Relaxed structures from a DFT study of the gas-phase oxidative addition RhCl(CO) + H2O → RhH(OH)Cl(CO)

They can include metastable forms and fragments. Learned potentials proposed many of the starting structures.

A free molecule (1 C, 1 Cl, 2 H, 2 O and 1 Rh atoms, singlet), relaxed in ωB97X-D3(BJ):
7
pbc="F F F"
Rh -0.64 -0.036 -0.158
C 0.812 1.018 -0.14
O 1.744 1.666 -0.134
Cl -1.274 0.807 -2.184
H 0.285 -1.045 -0.758
O -0.807 -0.904 1.533
H -0.121 -1.507 1.84

The reactants' complex (1 C, 1 Cl, 2 H, 2 O and 1 Rh atoms, triplet), relaxed in ωB97X-D3(BJ):
7
pbc="F F F"
Rh -0.285 -0.987 -0.134
C -1.413 -0.809 1.408
O -2.076 -0.693 2.325
Cl 1.086 -1.354 -1.981
O 0.506 1.287 -0.494
H 1.168 1.605 0.133
H 1.014 0.951 -1.257
